Relaxed structures: amorphous C76H13Si11 at 2.675 g/cm³

A learned potential made each cell by melting and quenching, and DFT then relaxed it at 0 K.

A cell of the glass, at a fixed density (C82H14Si12), relaxed in r2SCAN+rVV10:
108
Lattice="9.3954 0 0 0 9.3954 0 0 0 9.3954" pbc="T T T"
C 8.087 5.761 0.029
C 1.374 6.066 0.331
Si 9.385 9.263 0.26
C 6.628 0.414 0.405
C 4.474 6.148 0.398
C 5.021 3.774 0.637
C 5.763 1.49 0.861
C 2.734 2.252 1.124
Si 1.239 3.382 1.068
C 8.082 7.945 1.082
Si 1.483 7.703 1.211
C 0.781 5.133 1.362
C 8.614 5.503 1.419
C 7.105 9.005 1.572
C 4.009 6.528 1.657
C 3.298 7.813 1.696
Si 1.355 1.033 1.753
C 4.907 1.247 1.906
H 8.054 4.706 1.929
C 4.604 3.61 1.97
H 7.653 0.312 2.226
C 3.91 2.32 2.218
C 8.463 6.916 2.195
C 5.925 8.497 2.31
C 4.809 9.349 2.394
C 0.496 2.501 2.614
H 8.802 2.492 2.729
C 0.45 7.3 2.745
C 3.552 8.749 2.896
C 4.987 4.505 3.014
C 4.231 5.858 3.044
Si 1.25 5.718 3.1
C 6.044 7.374 3.066
C 2.331 0.268 3.154
C 7.391 6.971 3.338
H 2.915 4.327 3.548
H 8.805 8.917 3.451
H 5.747 1.9 3.706
Si 2.997 1.883 3.8
C 2.937 5.401 3.773
C 0.214 8.291 3.812
C 4.909 6.883 3.946
C 1.261 2.73 3.98
H 7.57 0.461 4.079
C 5.741 4.046 4.093
H 8.659 4.898 4.208
C 4.002 8.111 4.238
C 1.355 9.158 4.239
C 6.002 2.606 4.489
C 0.25 5.079 4.636
C 7.61 7.19 4.676
C 8.064 1.052 4.84
C 1.07 3.902 4.923
Si 0.504 1.357 4.95
C 7.366 2.316 5.035
C 6.233 4.952 5.055
C 8.994 7.532 5.093
C 4.726 9.178 5.056
C 5.42 6.195 5.246
C 4.023 1.256 5.331
Si 2.466 8.132 5.286
C 2.836 5.463 5.351
C 0.446 6.318 5.381
C 5.068 2.319 5.79
C 2.165 4.158 5.794
C 6.436 7.278 5.751
C 5.769 8.759 5.842
C 1.818 6.494 5.91
C 7.72 3.224 5.979
C 7.122 4.529 6.039
C 4.188 5.531 6.117
C 4.339 3.804 6.347
Si 8.794 9.196 6.378
C 3.072 1.029 6.489
C 3.012 3.42 6.606
C 0.304 1.822 6.728
H 3.953 7.485 6.692
C 2.576 9.211 6.712
C 6.228 0.297 6.855
C 5.792 1.61 6.941
C 7.091 6.766 7.033
C 8.473 2.638 7.075
C 7.454 5.388 7.152
C 3.712 6.617 7.319
C 2.702 2.163 7.387
C 2.146 6.651 7.433
C 1.228 2.219 7.737
H 6.132 3.527 7.66
C 7.409 9.164 7.653
C 7.386 7.679 8.032
Si 1.59 8.443 8.034
C 6.222 2.527 8.064
H 1.486 4.674 8.163
C 7.665 2.177 8.291
C 8.077 4.859 8.347
H 5.404 4.963 8.348
C 8.644 3.396 8.358
H 5.422 7.308 8.352
C 1.628 5.712 8.457
C 4.393 7.102 8.621
C 7.765 0.737 8.81
C 0.642 2.972 8.774
Si 3.623 1.676 9.006
C 5.37 2.513 9.317
C 7.76 7.134 9.274
Si 3.553 8.673 9.3
H 5.924 9.136 9.263
C 5.046 4.961 9.364

A cell of the glass, at a fixed density (C83H14Si12), relaxed in r2SCAN+rVV10:
109
Lattice="9.4234 0 0 0 9.4234 0 0 0 9.4234" pbc="T T T"
C 5.861 2.562 0.013
H 8.391 3.268 0.022
H 3.063 6.21 0.058
C 0.243 7.962 0.109
C 6.127 1.119 0.249
C 5.023 0.101 0.329
C 7.731 4.019 0.433
C 5.233 5.328 0.402
C 5.219 6.754 0.518
C 0.314 5.213 0.604
C 2.272 8.892 0.936
C 2.651 6.125 1.039
C 8.53 1.355 1.06
C 1.337 2.169 1.079
H 4.065 2.209 1.118
C 6.532 3.382 1.061
C 8.488 4.991 1.235
C 0.972 8.38 1.173
C 1.426 5.709 1.319
C 7.115 1.12 1.505
C 4.538 7.394 1.496
C 5.658 4.468 1.598
C 4.56 8.89 1.641
C 3.64 2.988 1.728
C 0.11 2.001 1.762
H 7.384 8.415 1.807
C 2.244 2.895 1.903
C 3.125 9.26 1.966
C 6.697 2.382 2.202
C 4.374 4.009 2.2
C 3.448 6.698 2.153
C 7.776 5.594 2.386
C 6.981 9.278 2.359
C 0.48 8.165 2.528
C 6.407 5.299 2.586
H 5.719 2.257 2.665
C 1.116 5.787 2.718
C 5.546 9.142 2.695
C 1.495 3.554 2.803
H 8.789 3.729 2.771
H 2.848 7.373 2.759
C 0.122 2.964 2.924
H 7.361 2.702 2.99
C 0.265 6.827 3.032
C 2.764 0.297 3.256
Si 3.81 5.302 3.332
C 8.329 6.511 3.309
C 0.308 9.197 3.45
C 1.807 4.779 3.517
C 5.643 5.855 3.613
C 1.411 0.622 3.727
C 5.112 0.143 3.898
Si 7.896 0.039 4.019
C 3.796 0.573 4.137
C 7.612 7.164 4.338
C 0.084 2.571 4.448
C 6.214 6.823 4.43
C 1.363 1.817 4.485
H 2.547 7.098 4.821
C 6.158 0.428 4.859
C 8.42 1.674 4.953
C 1.422 4.618 4.975
C 2.471 2.404 5.064
C 0.119 3.955 5.125
C 3.619 1.506 5.307
C 6.079 1.804 5.261
C 7.256 2.5 5.345
C 4.848 2.358 5.465
C 2.488 3.73 5.497
Si 1.429 6.39 5.48
H 4.461 7.424 5.489
C 5.543 7.315 5.586
C 7.255 3.841 5.746
C 8.486 4.612 5.668
H 1.791 8.868 5.728
Si 8.646 6.598 5.824
C 4.835 3.677 5.887
C 3.595 4.344 6.077
C 6.026 4.397 6.097
C 8.84 0.958 6.242
Si 6.269 8.828 6.371
C 3.365 0.646 6.537
H 0.893 2.411 6.634
C 2.395 9.07 6.6
C 8.11 9.16 6.735
Si 5.899 6.056 6.936
C 0.316 1.593 7.03
C 8.797 7.901 7.284
Si 3.697 5.518 7.486
C 4.03 1.01 7.688
Si 1.503 6.192 7.736
C 1.959 8.671 7.861
C 3.893 2.397 8.137
C 0.724 7.928 8.125
H 0.468 3.962 8.192
Si 7.314 0.354 8.394
C 0.466 1.457 8.434
Si 7.798 5.299 8.441
C 0.324 4.985 8.545
C 2.682 2.781 8.624
C 4.979 3.201 8.629
Si 5.698 7.947 8.634
C 4.772 4.625 8.736
C 3.979 0.139 8.795
Si 7.999 7.46 9.014
C 2.76 8.903 9.006
C 1.526 2.033 9.123
H 2.694 3.774 9.078
C 8.773 1.05 9.16

A cell of the glass, at a fixed density (C82H14Si12), relaxed in r2SCAN+rVV10:
108
Lattice="9.3954 0 0 0 9.3954 0 0 0 9.3954" pbc="T T T"
C 6.489 2.991 0.01
C 6.763 1.65 0.139
H 0.43 5.035 0.144
H 8.861 6.449 0.195
Si 3.609 9.343 0.249
C 5.071 3.3 0.436
C 5.696 6.085 0.654
C 6.374 7.361 0.7
Si 5.105 1.462 0.88
C 1.12 4.656 0.898
C 2.154 6.966 0.861
C 8.699 8.991 1.136
H 0.889 1.103 1.222
H 8.684 3.707 1.486
C 1.852 5.739 1.681
C 0.578 0.191 1.752
H 7.719 1.943 1.819
C 4.861 4.032 1.778
C 5.452 5.368 1.773
Si 2.21 8.529 1.853
C 0.202 4.061 1.961
C 6.828 7.732 1.993
C 7.855 8.679 2.128
H 0.38 7.08 2.426
Si 3.139 4.598 2.453
C 4.956 1.753 2.737
C 0.843 2.976 2.703
H 8.319 5.645 2.665
C 0.948 6.233 2.837
C 7.802 2.174 2.873
C 2.21 3.009 2.918
H 5.58 9.161 2.941
C 5.164 3.197 3.023
H 7.377 3.162 3.025
C 9.238 5.18 3.034
C 5.447 6.036 3.042
C 6.368 7.129 3.13
C 0.157 0.584 3.229
Si 3.174 1.507 3.212
C 9.255 2.075 3.286
C 8.161 9.297 3.421
C 5.702 0.689 3.502
C 3.971 5.827 3.613
C 7.16 1.067 3.714
C 2.576 8.122 3.66
C 1.686 6.833 4.036
C 5.438 3.799 4.222
C 5.172 5.255 4.284
C 3.217 6.907 4.276
C 2.539 0.136 4.382
C 1.053 0.3 4.376
C 7.034 7.372 4.36
H 5.23 0.466 4.463
C 8.924 4.757 4.5
C 7.987 8.329 4.481
H 7.834 4.819 4.583
Si 9.205 2.874 5.028
C 1.075 6.573 5.333
Si 7.129 1.706 5.505
C 6.058 3.268 5.475
C 5.48 5.971 5.515
C 6.566 6.765 5.537
C 0.563 9.145 5.492
C 0.086 5.688 5.568
H 3.241 4.56 5.658
C 8.675 8.589 5.669
C 3.43 7.183 5.834
H 6.674 4.09 5.851
C 2.904 0.083 5.99
C 4.009 8.496 6.198
Si 1.582 2.412 6.419
C 1.909 7.253 6.365
C 4.367 6.139 6.503
C 1.593 8.773 6.483
C 4.616 1.689 6.596
C 5.026 2.971 6.56
C 5.732 0.721 6.728
C 3.172 1.383 6.726
C 3.544 4.91 6.66
C 5.231 8.752 6.791
C 8.854 5.342 6.908
C 7.132 7.129 6.855
C 8.289 8.068 6.857
C 4.319 3.871 7.339
C 1.41 4.005 7.306
C 7.609 5.812 7.372
C 9.385 4.177 7.492
C 2.283 5.142 7.459
H 6.237 0.931 7.672
C 1.898 6.556 7.672
C 5.971 7.72 7.682
C 0.813 9.308 7.68
C 0.746 1.345 7.87
C 4.882 6.61 7.889
C 9.051 8.459 8.046
C 8.568 3.29 8.237
C 6.824 5.048 8.215
C 8.897 1.907 8.438
Si 2.509 1.595 8.576
C 7.31 3.807 8.636
C 5.442 5.479 8.721
C 4.478 4.19 8.769
Si 3.306 7.233 8.794
C 7.914 1.084 8.987
Si 0.662 7.062 8.956
C 6.697 8.145 9.01
Si 2.506 3.928 9.07
C 8.08 8.988 9.123
